Relaxed structures: I4/mmm In(110) on Fm-3m Rh(111)

3 cells of In(110) on 5 of Rh(111), with [001] along [1-21]; the film is strained by −1.6% and −4.4% in the plane and +6.4% along its normal. The learned potential PET-MAD placed the film on the substrate, for up to three pairs of terminations. DFT then relaxed up to 6 Å on each side of the interface, with the rest of the substrate held and the rest of the film rigid, and the same atoms of each slab alone.

The interface (In15Rh30), relaxed in r2SCAN+rVV10:
45
Lattice="0 4.6473 0 -6.7078 -2.3237 0 0 0 35.84" pbc="T T F"
Rh -5.364 -1.55 6.54
Rh -6.706 0.774 6.54
Rh -4.022 0.774 6.54
Rh -1.339 0.774 6.54
Rh -2.681 3.098 6.54
Rh -6.707 -0.777 8.679
Rh -4.024 -0.777 8.679
Rh -5.366 1.547 8.679
Rh -2.682 1.547 8.679
Rh -1.341 3.87 8.679
Rh -6.702 -2.319 10.842
Rh -5.36 0.005 10.842
Rh -2.677 0.005 10.842
Rh -4.019 2.328 10.842
Rh -1.336 2.328 10.842
Rh -5.356 -1.542 13.043
Rh -6.7 0.783 13.043
Rh -4.016 0.784 13.033
Rh -1.332 0.784 13.033
Rh -2.674 3.11 13.03
Rh -6.703 -0.771 15.217
Rh -4.02 -0.762 15.213
Rh -5.357 1.552 15.216
Rh -2.676 1.564 15.201
Rh -1.334 3.886 15.213
Rh -5.366 -0.022 17.406
Rh -2.672 0.035 17.36
Rh -6.686 2.3 17.404
Rh -4 2.341 17.389
Rh -1.345 2.34 17.388
In -2.672 3.369 19.631
In -4.977 1.296 19.662
In -0.362 1.298 19.659
In -2.696 0.996 21.979
In -4.913 -1.249 22.079
In -0.47 3.397 22.074
In -4.937 1.079 24.483
In -0.465 1.079 24.483
In -2.701 3.402 24.483
In -4.937 -1.251 26.925
In -2.701 1.073 26.925
In -0.465 3.397 26.925
In -4.937 1.077 29.374
In -0.465 1.077 29.374
In -2.701 3.401 29.374

The strained slab of I4/mmm In(110) alone (In15), relaxed in r2SCAN+rVV10:
15
Lattice="0 4.6473 0 -6.7078 -2.3237 0 0 0 23.04" pbc="T T F"
In -4.942 1.062 6.631
In -0.47 1.062 6.631
In -2.707 3.386 6.631
In -4.943 -1.264 9.08
In -2.707 1.06 9.08
In -0.471 3.384 9.08
In -4.941 1.061 11.518
In -0.469 1.061 11.518
In -2.705 3.385 11.518
In -4.942 -1.268 13.96
In -2.706 1.056 13.96
In -0.47 3.379 13.96
In -4.941 1.06 16.409
In -0.469 1.06 16.409
In -2.705 3.384 16.409
